Relaxed structures: P63/mmc InGaO3(0001) on I4/mmm Bi2O2Se(112)

4 cells of InGaO3(0001) on 1 of Bi2O2Se(112), with [01-10] along [1-10]; the film is strained by +0.9% and −4.5% in the plane and +1.7% along its normal. The learned potential PET-MAD placed the film on the substrate, for up to three pairs of terminations. DFT then relaxed up to 6 Å on each side of the interface, with the rest of the substrate held and the rest of the film rigid, and the same atoms of each slab alone.

The strained slab of P63/mmc InGaO3(0001) alone (12 Ga, 12 In and 36 O atoms), relaxed in r2SCAN+rVV10:
60
Lattice="5.4935 0 0 0 6.7008 0 0 0 33.6" pbc="T T F"
O 0.891 2.15 7.117
O 0.89 5.5 7.117
Ga 0.843 0.474 7.799
Ga 0.843 3.825 7.799
O 0.402 0.475 9.562
O 3.047 2.15 9.612
O 0.402 3.825 9.562
O 3.047 5.501 9.611
In 3.961 0.475 10.601
In 3.961 3.826 10.601
In 1.287 2.15 10.786
In 1.287 5.501 10.786
O 4.895 2.151 11.739
O 4.895 5.501 11.74
O 2.148 0.475 11.811
O 2.148 3.825 11.811
Ga 2.205 0.476 13.745
O 4.079 0.476 13.746
O 1.332 2.151 13.746
Ga 4.952 2.151 13.745
Ga 2.205 3.826 13.745
O 4.079 3.826 13.746
O 1.332 5.501 13.746
Ga 4.952 5.501 13.745
O 2.165 0.475 15.717
O 4.911 2.15 15.717
O 2.165 3.826 15.717
O 4.911 5.501 15.717
In 4.02 0.475 16.803
In 1.273 2.15 16.803
In 4.02 3.825 16.803
In 1.273 5.5 16.803
O 0.38 0.474 17.889
O 3.127 2.149 17.889
O 0.38 3.824 17.889
O 3.127 5.499 17.889
Ga 0.338 0.474 19.861
O 3.958 0.473 19.86
O 1.211 2.149 19.86
Ga 3.085 2.149 19.861
Ga 0.338 3.825 19.861
O 3.958 3.824 19.86
O 1.211 5.499 19.86
Ga 3.085 5.5 19.861
O 3.137 2.148 21.794
O 3.137 5.499 21.794
O 0.384 0.473 21.865
O 0.384 3.823 21.865
In 3.995 0.473 22.824
In 3.995 3.823 22.824
In 1.323 2.149 23.001
In 1.323 5.499 23.001
O 2.231 0.475 23.983
O 4.881 2.149 24.042
O 2.231 3.825 23.983
O 4.881 5.499 24.042
Ga 4.494 2.149 25.823
Ga 4.494 5.5 25.823
O 4.439 0.474 26.509
O 4.439 3.825 26.509
